Relaxed point defects in YAl3C3 (P63/mmc)

Each is one defect in a periodic cell, named by the atoms that it adds and removes. Nearby atoms may have rearranged, and its site needn't be the most stable one. Unless it was free, the lattice is the bulk crystal's, which may come from another functional.

One C vacancy (Al54C53Y18, charge +4), loosely relaxed in r2SCAN:
125
Lattice="10.2621 0 0 5.1311 8.8873 0 0 0 17.2751" pbc="T T T"
Y 5.132 2.967 0.007
Y 3.425 5.924 0.008
Y 6.838 5.922 0.013
C 8.558 4.928 1.53
C 11.972 4.935 1.546
C 6.836 7.912 1.53
C 13.696 7.912 1.55
C 3.416 1.977 1.551
C 6.857 1.979 1.555
C 5.138 4.943 1.704
C 10.264 7.901 1.706
Al 5.134 1.025 2.342
Al 3.359 3.915 2.349
Al 6.911 3.915 2.348
Al 8.529 6.9 2.339
Al 12.007 6.899 2.341
Al 5.136 6.991 2.347
Al 2.077 0.78 2.44
Al 8.198 0.782 2.444
Al 10.266 4.377 2.441
Al 5.136 4.941 4.078
Al 10.268 7.905 4.136
C 1.728 0.987 4.323
C 5.139 0.993 4.334
C 8.553 0.99 4.326
C 3.437 3.961 4.333
C 6.841 3.961 4.335
C 10.269 3.969 4.323
C 5.138 6.91 4.335
C 8.56 6.92 4.328
C 11.979 6.92 4.332
Al 10.268 1.98 4.486
Al 3.451 2.004 4.558
Al 6.824 2.003 4.553
Al 8.522 4.951 4.573
Al 12.012 4.951 4.566
Al 6.837 7.87 4.573
Al 13.698 7.872 4.561
Al 5.139 0.921 6.334
Al 1.714 0.993 6.347
Al 8.557 0.993 6.349
Al 3.489 3.99 6.332
Al 6.777 3.988 6.331
Al 10.267 3.951 6.348
Al 5.132 6.836 6.331
Al 8.62 6.954 6.332
Al 11.917 6.955 6.333
C 3.429 1.978 6.943
C 6.842 1.976 6.949
C 8.554 4.946 6.938
C 11.979 4.945 6.942
C 6.849 7.898 6.937
C 13.683 7.901 6.944
C 10.266 1.978 6.95
C 5.132 4.938 7.134
C 10.267 7.903 7.112
Y 1.714 2.965 8.645
Y 8.552 2.972 8.644
Y 6.848 5.929 8.636
Y 13.685 5.931 8.649
Y 5.138 8.884 8.642
Y 5.136 2.963 8.652
Y 10.261 5.938 8.657
Y 8.562 8.881 8.656
Y 11.966 8.884 8.659
C 1.702 0.981 10.224
C 5.125 0.981 10.243
C 8.548 0.983 10.206
C 6.84 3.944 10.243
C 10.255 3.943 10.233
C 5.126 6.913 10.239
C 8.543 6.906 10.211
C 11.965 6.907 10.237
C 3.411 3.943 10.271
Al 3.414 1.954 10.94
Al 6.846 1.964 10.944
Al 10.251 1.964 10.939
Al 5.137 4.942 10.934
Al 11.956 4.944 10.94
Al 8.548 4.95 10.944
Al 6.85 7.89 10.946
Al 10.247 7.887 10.95
Al 13.676 7.905 10.945
Al 3.411 3.942 12.81
Al 1.699 0.983 12.913
Al 5.124 0.98 12.907
C 3.409 1.967 12.933
C 6.834 1.967 12.935
C 10.253 1.967 12.936
Al 6.839 3.942 12.886
Al 10.254 3.939 12.893
C 5.121 4.929 12.944
C 8.544 4.928 12.938
C 11.962 4.927 12.933
Al 5.124 6.911 12.896
Al 11.964 6.907 12.925
C 6.832 7.893 12.939
C 10.253 7.892 12.934
C 13.675 7.893 12.936
Al 8.548 0.982 12.961
Al 8.547 6.908 13.003
Al 3.438 1.973 14.914
Al 6.811 1.968 14.92
Al 10.262 1.975 14.931
Al 5.121 4.929 14.935
Al 8.547 4.939 14.924
Al 11.976 4.947 14.915
Al 6.844 7.891 14.926
Al 10.269 7.905 14.919
Al 13.665 7.876 14.922
C 5.126 0.986 15.645
C 8.548 0.984 15.644
C 8.55 6.909 15.608
C 11.969 6.907 15.638
C 1.697 0.99 15.669
C 3.411 3.943 15.694
C 6.841 3.94 15.676
C 10.257 3.931 15.677
C 5.126 6.915 15.672
Y 1.794 3.01 17.145
Y 3.429 0.002 17.206
Y 6.843 0.001 17.21
Y 8.48 3.003 17.15
Y 10.266 5.931 17.207
Y 5.132 8.808 17.15

One C vacancy (Al54C53Y18, charge +2), loosely relaxed in r2SCAN:
125
Lattice="10.2621 0 0 5.1311 8.8873 0 0 0 17.2751" pbc="T T T"
Y 5.133 2.969 -0.001
Y 3.428 5.925 0.002
Y 6.849 5.929 0.012
C 8.557 4.938 1.536
C 6.839 7.903 1.536
C 3.409 1.97 1.589
C 6.85 1.98 1.608
C 11.965 4.933 1.574
C 13.691 7.904 1.596
C 5.136 4.942 1.71
C 10.261 7.899 1.671
Al 5.127 1.003 2.33
Al 3.365 3.922 2.332
Al 6.907 3.936 2.328
Al 8.528 6.9 2.333
Al 11.987 6.9 2.331
Al 5.147 6.978 2.328
Al 1.885 0.872 2.381
Al 8.425 0.912 2.358
Al 10.255 4.176 2.385
Al 5.136 4.941 4.076
Al 10.264 7.902 4.185
C 1.721 0.988 4.327
C 5.139 0.99 4.326
C 8.558 0.993 4.322
C 3.433 3.959 4.325
C 6.843 3.96 4.324
C 10.267 3.964 4.327
C 5.139 6.911 4.324
C 8.557 6.918 4.325
C 11.977 6.92 4.325
Al 3.439 1.991 4.437
Al 6.836 1.99 4.375
Al 13.692 7.89 4.397
Al 10.268 1.98 4.467
Al 8.536 4.946 4.541
Al 11.996 4.948 4.476
Al 6.839 7.884 4.537
Al 1.726 1.003 6.337
Al 5.146 0.957 6.323
Al 8.537 0.984 6.327
Al 3.473 3.975 6.322
Al 6.782 3.957 6.317
Al 10.278 3.954 6.338
Al 5.111 6.856 6.317
Al 8.606 6.946 6.326
Al 11.949 6.948 6.324
C 8.553 4.943 6.944
C 6.846 7.899 6.944
C 3.432 1.981 6.99
C 6.84 1.977 7.013
C 10.266 1.979 6.969
C 11.982 4.946 6.975
C 13.683 7.9 7.003
C 5.131 4.937 7.116
C 10.27 7.907 7.083
Y 1.719 2.967 8.645
Y 5.134 2.959 8.647
Y 8.543 2.964 8.634
Y 6.842 5.926 8.627
Y 10.265 5.937 8.649
Y 13.683 5.93 8.644
Y 5.129 8.879 8.63
Y 8.562 8.885 8.647
Y 11.969 8.886 8.65
C 1.704 0.981 10.234
C 8.55 0.984 10.231
C 10.255 3.946 10.242
C 8.546 6.907 10.219
C 11.964 6.908 10.249
C 5.125 0.979 10.259
C 3.411 3.944 10.296
C 6.842 3.946 10.263
C 5.129 6.913 10.254
Al 3.414 1.951 10.949
Al 6.843 1.962 10.95
Al 10.255 1.966 10.944
Al 5.139 4.944 10.941
Al 8.55 4.949 10.948
Al 11.952 4.946 10.948
Al 6.849 7.892 10.949
Al 13.675 7.902 10.95
Al 10.249 7.888 10.955
Al 3.413 3.943 12.807
Al 1.702 0.983 12.932
Al 5.126 0.98 12.916
Al 8.547 0.983 12.946
C 3.411 1.968 12.946
C 6.835 1.968 12.946
C 10.254 1.967 12.943
Al 6.838 3.943 12.877
Al 10.256 3.942 12.911
C 5.122 4.929 12.95
C 8.544 4.929 12.946
C 11.964 4.928 12.946
Al 5.125 6.909 12.895
Al 11.965 6.908 12.937
C 6.833 7.893 12.947
C 10.255 7.893 12.948
C 13.676 7.893 12.946
Al 8.548 6.908 13.004
Al 3.433 1.975 14.934
Al 6.82 1.969 14.938
Al 10.256 1.972 14.939
Al 5.122 4.929 14.945
Al 8.542 4.935 14.937
Al 11.978 4.943 14.934
Al 6.838 7.888 14.939
Al 10.268 7.905 14.942
Al 13.67 7.884 14.939
C 8.548 6.908 15.622
C 11.971 6.908 15.65
C 1.699 0.988 15.662
C 5.127 0.986 15.659
C 8.547 0.984 15.655
C 3.412 3.942 15.722
C 6.834 3.936 15.695
C 10.257 3.935 15.671
C 5.12 6.91 15.686
Y 3.428 0.001 17.245
Y 1.758 2.992 17.175
Y 8.519 2.996 17.186
Y 10.269 5.931 17.244
Y 5.143 8.845 17.187
Y 6.846 0.004 17.255

One C vacancy (Al54C53Y18, charge +3, atomic moments summing to 0.4 μB), loosely relaxed in r2SCAN:
125
Lattice="10.2621 0 0 5.1311 8.8873 0 0 0 17.2751" pbc="T T T"
Y 3.43 5.92 0
Y 6.839 5.922 0.014
C 8.557 4.932 1.532
C 6.837 7.907 1.531
C 3.418 1.976 1.555
C 6.852 1.98 1.556
C 11.971 4.936 1.55
C 13.692 7.907 1.551
C 5.137 4.942 1.709
C 10.263 7.9 1.701
Al 5.135 1.026 2.338
Al 3.359 3.915 2.342
Al 6.909 3.914 2.341
Al 8.525 6.898 2.337
Al 12.008 6.898 2.338
Al 5.133 6.991 2.341
Al 2.021 0.812 2.418
Al 8.263 0.821 2.414
Al 10.265 4.313 2.42
Al 5.135 4.941 4.069
Al 10.267 7.904 4.126
C 1.725 0.987 4.323
C 5.139 0.99 4.329
C 8.553 0.99 4.324
C 3.434 3.96 4.329
C 6.841 3.96 4.33
C 10.268 3.967 4.323
C 5.137 6.91 4.33
C 8.559 6.918 4.326
C 11.977 6.92 4.329
Al 3.447 1.998 4.537
Al 6.827 1.997 4.531
Al 10.267 1.979 4.467
Al 12.006 4.951 4.545
Al 13.694 7.878 4.539
Al 8.526 4.949 4.559
Al 6.838 7.875 4.558
Al 5.138 0.924 6.327
Al 1.713 0.997 6.342
Al 8.558 0.994 6.341
Al 10.269 3.949 6.343
Al 3.486 3.987 6.326
Al 6.779 3.985 6.325
Al 5.131 6.84 6.324
Al 8.617 6.952 6.327
Al 11.919 6.952 6.328
C 3.43 1.978 6.947
C 6.84 1.975 6.948
C 8.552 4.945 6.937
C 11.979 4.945 6.944
C 6.848 7.898 6.936
C 13.682 7.9 6.944
C 10.267 1.979 6.964
C 5.133 4.938 7.129
C 10.267 7.904 7.11
Y 1.717 2.966 8.645
Y 5.136 2.96 8.65
Y 8.549 2.968 8.643
Y 6.848 5.93 8.637
Y 13.684 5.932 8.648
Y 5.134 8.882 8.641
Y 10.262 5.937 8.656
Y 8.561 8.884 8.655
Y 11.968 8.886 8.658
C 1.701 0.982 10.225
C 5.126 0.98 10.249
C 8.55 0.984 10.206
C 6.842 3.944 10.246
C 10.255 3.943 10.233
C 5.127 6.914 10.243
C 8.545 6.907 10.212
C 11.966 6.908 10.241
C 3.411 3.943 10.269
Al 3.413 1.956 10.943
Al 6.848 1.963 10.947
Al 10.251 1.963 10.944
Al 5.136 4.941 10.938
Al 11.957 4.943 10.943
Al 8.549 4.951 10.947
Al 6.851 7.891 10.948
Al 13.676 7.907 10.948
Al 10.247 7.886 10.954
Al 3.413 3.943 12.828
Al 1.701 0.983 12.93
Al 5.126 0.98 12.907
C 3.41 1.968 12.937
C 6.835 1.968 12.939
C 10.254 1.967 12.941
Al 6.838 3.943 12.887
Al 10.255 3.941 12.906
C 5.123 4.93 12.945
C 8.545 4.929 12.941
C 11.964 4.928 12.937
Al 5.125 6.91 12.897
Al 11.965 6.908 12.929
C 6.833 7.893 12.942
C 10.255 7.893 12.941
C 13.676 7.894 12.941
Al 8.548 0.983 12.986
Al 8.548 6.909 13.015
Al 3.436 1.972 14.922
Al 6.812 1.97 14.928
Al 10.262 1.976 14.936
Al 5.124 4.931 14.939
Al 8.543 4.936 14.931
Al 11.976 4.946 14.922
Al 6.838 7.889 14.933
Al 10.27 7.906 14.929
Al 13.668 7.876 14.93
C 5.126 0.987 15.65
C 8.547 0.984 15.637
C 8.548 6.909 15.609
C 11.97 6.906 15.641
C 1.699 0.988 15.662
C 3.412 3.942 15.698
C 6.838 3.939 15.682
C 10.258 3.935 15.672
C 5.123 6.913 15.679
Y 3.431 0.001 17.221
Y 6.839 -0.001 17.226
Y 1.776 3.001 17.154
Y 8.501 2.999 17.166
Y 10.267 5.933 17.221
Y 5.137 8.829 17.169
Y 5.132 2.975 17.271

One Y vacancy (Al54C54Y17, charge -3), loosely relaxed in r2SCAN:
125
Lattice="10.2621 0 0 5.1311 8.8873 0 0 0 17.2751" pbc="T T T"
Y 6.914 0.003 0.004
Y 5.123 2.957 0.037
Y 3.459 5.985 0.007
Y 6.809 5.983 0
C 8.573 4.953 1.502
C 11.955 4.954 1.502
C 10.267 7.881 1.503
C 3.404 1.968 1.659
C 6.866 1.962 1.664
C 5.132 4.969 1.671
C 10.264 2.057 1.791
C 6.913 7.865 1.789
C 13.616 7.863 1.79
Al 5.131 0.903 2.297
Al 8.637 0.945 2.251
Al 1.642 0.951 2.255
Al 3.343 3.993 2.297
Al 6.923 3.994 2.299
Al 10.263 4.035 2.323
Al 8.624 6.876 2.323
Al 11.908 6.877 2.322
Al 5.136 7.017 2.25
Al 3.411 1.972 4.111
Al 6.864 1.97 4.096
Al 10.267 2.002 4.057
Al 5.135 4.965 4.077
Al 6.864 7.895 4.059
Al 13.668 7.894 4.062
C 1.715 0.994 4.301
C 5.139 0.995 4.296
C 8.564 0.992 4.298
C 3.429 3.958 4.295
C 6.845 3.957 4.296
C 10.268 3.977 4.326
C 5.138 6.928 4.297
C 8.575 6.909 4.325
C 11.962 6.909 4.324
Al 8.555 4.943 4.565
Al 11.976 4.943 4.561
Al 10.266 7.904 4.556
Al 1.705 0.986 6.282
Al 8.561 0.985 6.283
Al 5.139 1.066 6.306
Al 3.493 3.923 6.306
Al 6.778 3.919 6.307
Al 10.265 3.878 6.31
Al 5.132 6.923 6.283
Al 8.489 6.955 6.309
Al 12.041 6.954 6.31
C 8.538 4.932 6.909
C 11.992 4.931 6.913
C 10.265 7.923 6.913
C 3.439 1.988 7.086
C 6.832 1.99 7.086
C 10.267 1.976 7.087
C 5.137 4.925 7.09
C 6.842 7.907 7.086
C 13.69 7.908 7.083
Y 3.405 0.001 8.628
Y 10.26 -0.001 8.636
Y 1.703 2.947 8.625
Y 8.562 2.944 8.632
Y 6.828 5.946 8.639
Y 10.258 5.927 8.589
Y 13.691 5.943 8.646
Y 11.987 8.886 8.643
Y 5.132 2.964 8.682
C 1.701 0.981 10.185
C 8.548 0.982 10.184
C 10.255 3.964 10.181
C 5.124 6.912 10.186
C 8.559 6.898 10.185
C 11.953 6.9 10.179
C 5.127 0.966 10.356
C 3.399 3.958 10.357
C 6.852 3.957 10.361
Al 3.35 1.934 10.96
Al 6.902 1.935 10.962
Al 10.259 1.966 10.987
Al 5.126 5.01 10.962
Al 8.613 4.969 10.963
Al 11.899 4.969 10.965
Al 10.255 7.821 10.964
Al 6.83 7.904 10.988
Al 13.684 7.902 10.99
Al 5.125 0.984 12.713
Al 3.415 3.946 12.71
Al 6.836 3.947 12.709
C 3.43 1.979 12.946
C 6.816 1.98 12.946
C 5.123 4.912 12.946
C 10.253 1.962 12.973
C 8.545 4.933 12.974
C 11.962 4.931 12.974
C 6.827 7.897 12.973
C 10.253 7.893 12.974
C 13.677 7.895 12.97
Al 1.723 0.995 13.209
Al 8.527 0.994 13.211
Al 10.256 3.925 13.188
Al 5.124 6.888 13.213
Al 8.528 6.919 13.178
Al 11.981 6.917 13.178
Al 3.484 2.011 14.947
Al 6.768 2.014 14.948
Al 5.126 4.854 14.949
Al 10.256 1.873 15.019
Al 8.47 4.894 14.97
Al 12.047 4.891 14.973
Al 6.753 7.943 15.02
Al 13.752 7.94 15.017
Al 10.257 7.988 14.973
C 1.775 1.025 15.478
C 8.479 1.025 15.482
C 5.126 6.832 15.482
C 10.26 3.92 15.599
C 8.525 6.927 15.604
C 11.986 6.921 15.601
C 5.125 1.008 15.767
C 3.434 3.933 15.768
C 6.818 3.937 15.768
Y 10.267 5.931 17.233
Y 8.583 2.908 17.27
Y 11.93 2.901 17.263
Y 8.477 8.885 17.266

One Al vacancy (Al53C54Y18, charge -3), loosely relaxed in r2SCAN:
125
Lattice="10.2621 0 0 5.1311 8.8873 0 0 0 17.2751" pbc="T T T"
Y 0.003 0 0.025
Y 8.553 2.963 0.024
Y 11.973 2.965 0.02
Y 10.267 5.911 0.002
C 5.137 4.942 1.524
C 3.441 1.974 1.613
C 6.832 1.975 1.597
C 8.551 4.955 1.612
C 11.983 4.956 1.613
C 6.857 7.89 1.607
C 10.267 7.902 1.641
C 13.679 7.891 1.594
C 10.266 1.976 1.77
Al 1.764 0.958 2.333
Al 5.144 1.011 2.323
Al 8.499 0.956 2.336
Al 3.457 3.971 2.328
Al 6.814 3.961 2.332
Al 10.267 4.008 2.334
Al 5.129 6.885 2.333
Al 8.543 6.91 2.328
Al 12 6.913 2.326
Al 10.266 1.977 4.058
C 1.712 0.998 4.341
C 5.139 0.996 4.324
C 8.566 0.996 4.341
C 10.271 3.947 4.341
C 3.435 3.959 4.332
C 6.846 3.958 4.334
C 5.14 6.914 4.335
C 8.558 6.916 4.327
C 11.983 6.916 4.326
Al 10.269 7.904 4.308
Al 3.422 1.98 4.381
Al 6.853 1.979 4.44
Al 8.559 4.936 4.389
Al 11.977 4.936 4.391
Al 6.845 7.908 4.408
Al 13.692 7.908 4.446
Al 5.14 4.943 4.603
Al 5.126 0.975 6.317
Al 3.368 3.918 6.347
Al 8.567 6.918 6.323
Al 11.958 6.914 6.32
Al 1.655 1.024 6.363
Al 8.622 1.028 6.365
Al 6.912 3.923 6.353
Al 10.264 3.886 6.363
Al 5.141 6.986 6.355
C 5.137 4.94 6.926
C 3.413 1.978 7.003
C 6.851 1.974 6.972
C 8.562 4.932 7.005
C 11.972 4.927 7.005
C 6.845 7.911 6.994
C 10.263 7.9 6.988
C 13.685 7.907 6.97
C 10.265 1.978 7.183
Y 3.43 0.002 8.624
Y 6.85 0.007 8.619
Y 5.141 2.948 8.604
Y 6.855 5.937 8.617
Y 10.267 5.938 8.623
Y 13.679 5.941 8.607
Y 10.274 0.091 8.909
Y 8.629 2.929 8.899
Y 11.928 2.93 8.856
C 5.126 0.982 10.134
C 8.554 6.91 10.136
C 11.967 6.907 10.131
C 1.867 0.885 10.29
C 8.381 0.884 10.286
C 3.431 3.953 10.259
C 6.826 3.951 10.274
C 10.258 4.132 10.286
C 5.127 6.898 10.271
Al 3.52 1.919 10.943
Al 6.734 1.916 10.946
Al 5.125 4.935 10.941
Al 11.977 5.049 10.943
Al 8.547 5.055 10.949
Al 13.58 7.829 10.948
Al 6.943 7.829 10.953
Al 10.259 7.896 10.96
Al 1.581 1.057 12.474
Al 8.673 1.054 12.477
Al 10.26 3.798 12.469
Al 6.857 3.935 12.844
C 3.394 1.954 12.925
C 6.856 1.952 12.927
Al 3.4 3.935 12.863
C 5.125 4.929 12.938
C 8.57 4.919 12.927
C 11.944 4.919 12.924
Al 5.128 6.929 12.862
C 6.838 7.918 12.931
C 13.674 7.918 12.929
C 10.256 1.968 13.04
C 10.255 7.892 12.95
Al 5.127 0.991 13.174
Al 8.539 6.902 13.179
Al 11.976 6.902 13.175
Al 3.316 1.965 14.917
Al 6.939 1.967 14.918
Al 8.602 4.846 14.92
Al 11.914 4.848 14.917
Al 5.134 4.935 14.92
Al 6.791 7.986 14.924
Al 13.726 7.985 14.92
Al 10.259 1.969 14.953
Al 10.256 7.894 14.962
C 5.128 0.987 15.549
C 8.542 6.905 15.548
C 11.972 6.906 15.548
C 3.399 3.934 15.663
C 6.855 3.932 15.668
C 5.125 6.928 15.663
C 1.699 0.987 15.812
C 8.555 0.986 15.809
C 10.257 3.936 15.809
Y 5.135 2.969 17.222
Y 3.426 5.923 17.226
Y 6.842 5.924 17.241
Y 3.414 0.007 17.272
Y 6.849 0.005 17.258

One Al vacancy (Al53C54Y18, charge -2, atomic moments summing to 0.6 μB), loosely relaxed in r2SCAN:
125
Lattice="10.2621 0 0 5.1311 8.8873 0 0 0 17.2751" pbc="T T T"
Y 0 0 0.022
Y 3.421 0.005 0.004
Y 1.714 2.961 0.022
Y 8.552 2.958 0.024
Y 10.266 5.923 0.007
C 5.138 4.942 1.527
C 3.441 1.976 1.625
C 6.832 1.977 1.596
C 8.55 4.955 1.61
C 11.984 4.955 1.612
C 6.855 7.89 1.603
C 13.681 7.89 1.594
C 10.268 7.903 1.678
C 10.265 1.976 1.765
Al 1.759 0.956 2.328
Al 5.148 1.022 2.323
Al 8.5 0.956 2.329
Al 3.456 3.974 2.322
Al 6.819 3.961 2.325
Al 10.265 4.007 2.328
Al 5.132 6.889 2.326
Al 8.533 6.905 2.328
Al 12.011 6.907 2.323
Al 10.266 1.977 4.051
Al 10.272 7.906 4.224
C 1.713 0.999 4.334
C 5.141 0.997 4.324
C 8.567 0.997 4.334
Al 3.423 1.981 4.341
C 10.271 3.948 4.334
C 3.434 3.959 4.325
C 6.848 3.959 4.328
C 5.142 6.916 4.328
C 8.561 6.919 4.33
C 11.985 6.918 4.325
Al 6.855 1.979 4.425
Al 8.562 4.937 4.378
Al 11.978 4.937 4.366
Al 6.847 7.91 4.403
Al 13.694 7.91 4.429
Al 5.138 4.941 4.545
Al 5.119 0.975 6.312
Al 3.369 3.917 6.336
Al 6.899 3.932 6.34
Al 8.579 6.921 6.319
Al 11.953 6.91 6.313
Al 5.143 6.966 6.34
Al 1.667 1.034 6.35
Al 8.62 1.03 6.351
Al 10.272 3.891 6.351
C 5.137 4.94 6.936
C 3.415 1.979 7.015
C 6.855 1.978 6.979
C 8.567 4.935 7.008
C 11.972 4.931 7.005
C 6.848 7.914 6.999
C 10.275 7.91 7.037
C 13.693 7.912 6.98
C 10.266 1.977 7.179
Y 3.42 0 8.621
Y 5.134 2.961 8.594
Y 3.421 5.925 8.597
Y 6.853 5.929 8.617
Y 10.265 5.923 8.63
Y 11.97 8.883 8.585
Y 10.282 0.049 8.817
Y 11.925 2.935 8.846
Y 8.609 2.954 8.83
C 8.551 6.912 10.139
C 11.978 6.925 10.149
C 5.146 0.981 10.155
C 3.433 3.955 10.247
C 5.133 6.898 10.249
C 1.858 0.893 10.294
C 8.384 0.886 10.319
C 6.832 3.955 10.26
C 10.258 4.123 10.292
Al 5.128 4.937 10.947
Al 3.523 1.946 10.954
Al 6.732 1.971 10.97
Al 11.994 5.043 10.952
Al 8.541 5.053 10.952
Al 6.929 7.825 10.952
Al 13.626 7.801 10.967
Al 10.263 7.898 10.964
Al 1.583 1.048 12.485
Al 10.255 3.799 12.476
Al 8.634 1.03 12.556
C 3.389 1.955 12.931
C 6.844 1.961 12.944
Al 3.4 3.936 12.919
Al 6.857 3.944 12.908
C 5.124 4.929 12.944
C 8.57 4.92 12.932
C 11.942 4.914 12.93
Al 5.135 6.924 12.934
C 6.839 7.917 12.932
C 13.674 7.902 12.943
C 10.244 1.96 13.03
C 10.255 7.892 12.952
Al 5.119 0.987 13.171
Al 8.54 6.902 13.174
Al 11.969 6.897 13.175
Al 3.315 1.959 14.924
Al 6.928 1.965 14.934
Al 11.906 4.849 14.925
Al 5.132 4.932 14.929
Al 8.609 4.851 14.928
Al 6.801 7.988 14.928
Al 13.716 7.978 14.934
Al 10.254 1.969 14.96
Al 10.254 7.892 14.963
C 5.123 0.984 15.554
C 5.127 6.925 15.648
C 8.544 6.906 15.555
C 11.968 6.904 15.554
C 3.399 3.934 15.653
C 6.853 3.934 15.661
C 1.7 0.985 15.812
C 8.547 0.981 15.808
C 10.257 3.937 15.817
Y 5.132 2.962 17.225
Y 3.424 5.925 17.226
Y 6.844 5.927 17.238
Y 6.842 0.002 17.264

One interstitial C atom (Al54C55Y18, charge +2), loosely relaxed in r2SCAN:
127
Lattice="10.2621 0 0 5.1311 8.8873 0 0 0 17.2751" pbc="T T T"
Y 6.839 5.928 0.04
Y 10.248 5.958 0.012
Y 13.693 5.958 0.011
Y 5.147 2.986 0.054
Y 8.536 2.983 0.053
Y 8.576 8.88 0.09
Y 15.362 8.875 0.097
Y 11.972 3.128 0.258
C 5.154 4.97 1.598
C 8.544 4.969 1.597
C 6.848 7.925 1.616
C 10.265 7.927 1.57
C 13.695 7.927 1.582
C 3.433 2.004 1.733
C 6.852 1.999 1.72
C 10.267 1.999 1.689
C 11.977 5.008 1.787
Al 1.706 0.973 2.365
Al 5.153 0.962 2.351
Al 8.555 0.972 2.352
Al 3.524 4.022 2.387
Al 6.847 4.028 2.378
Al 10.17 4.01 2.389
Al 5.133 6.912 2.371
Al 8.568 6.915 2.371
Al 11.974 7.009 2.363
Al 11.979 4.965 4.142
Al 3.428 1.995 4.194
Al 6.848 1.994 4.188
C 5.139 1.006 4.344
C 8.564 1.007 4.345
Al 10.273 1.994 4.277
C 1.721 1.005 4.354
C 3.428 3.973 4.358
C 6.851 3.967 4.362
C 10.272 3.973 4.359
C 5.141 6.931 4.358
C 8.562 6.931 4.359
C 11.982 6.941 4.358
Al 6.85 7.917 4.403
Al 5.14 4.951 4.535
Al 8.556 4.952 4.535
Al 10.269 7.92 4.513
Al 13.691 7.918 4.482
Al 1.726 1.027 6.343
Al 5.13 1.048 6.329
Al 8.551 1.036 6.33
Al 3.373 3.929 6.339
Al 6.848 3.897 6.347
Al 10.322 3.939 6.343
Al 11.982 6.861 6.345
Al 5.147 6.935 6.351
Al 8.545 6.934 6.353
C 5.131 4.936 6.981
C 8.564 4.937 6.98
C 6.848 7.914 7.05
C 10.266 7.911 6.986
C 13.692 7.907 7.004
C 3.421 1.983 7.115
C 6.846 1.976 7.104
C 10.275 1.982 7.091
C 11.98 4.925 7.132
Y 3.432 0 8.646
Y 5.125 2.945 8.64
Y 8.552 2.947 8.637
Y 3.418 5.91 8.644
Y 6.839 5.9 8.621
Y 10.264 5.913 8.65
Y 11.967 8.884 8.619
Y 15.382 8.884 8.639
Y 1.714 2.957 8.677
C 6.838 3.933 10.163
C 11.968 6.908 10.15
C 1.707 0.954 10.3
C 5.134 0.975 10.314
C 8.541 0.975 10.313
C 5.108 6.876 10.318
C 8.569 6.876 10.317
C 3.419 3.934 10.369
C 10.257 3.938 10.363
Al 6.836 7.861 10.901
Al 3.413 1.934 10.96
Al 10.263 1.934 10.959
Al 6.836 2.015 10.963
Al 5.19 4.865 10.957
Al 8.484 4.866 10.956
Al 11.969 5.011 10.969
Al 10.336 7.873 10.956
Al 13.603 7.874 10.953
Al 3.401 3.941 12.726
Al 10.272 3.942 12.726
Al 5.091 6.867 12.682
Al 8.582 6.869 12.685
Al 5.133 0.962 12.818
Al 8.537 0.961 12.813
Al 1.705 0.896 12.857
C 6.835 7.785 12.858
C 3.398 1.943 12.974
C 10.267 1.944 12.97
C 6.833 1.958 12.961
C 5.115 4.903 12.955
C 8.552 4.903 12.955
C 11.965 4.927 12.964
C 10.259 7.878 12.951
C 13.672 7.878 12.951
Al 6.835 3.935 13.187
Al 11.968 6.898 13.229
Al 6.823 7.448 14.783
Al 3.622 2.148 14.918
Al 10.053 2.138 14.913
Al 10.18 7.926 14.945
Al 13.76 7.922 14.944
Al 6.838 1.923 14.961
Al 5.063 4.947 14.955
Al 8.604 4.946 14.951
Al 11.974 4.856 14.965
C 1.672 0.42 15.263
C 6.839 3.941 15.574
C 11.968 6.921 15.565
C 5.107 1.002 15.721
C 8.567 1.001 15.721
C 5.12 6.869 15.736
C 8.549 6.884 15.736
C 3.421 3.968 15.769
C 10.261 3.966 15.775
C 1.736 1.443 15.967
Y 6.841 0.009 17.264
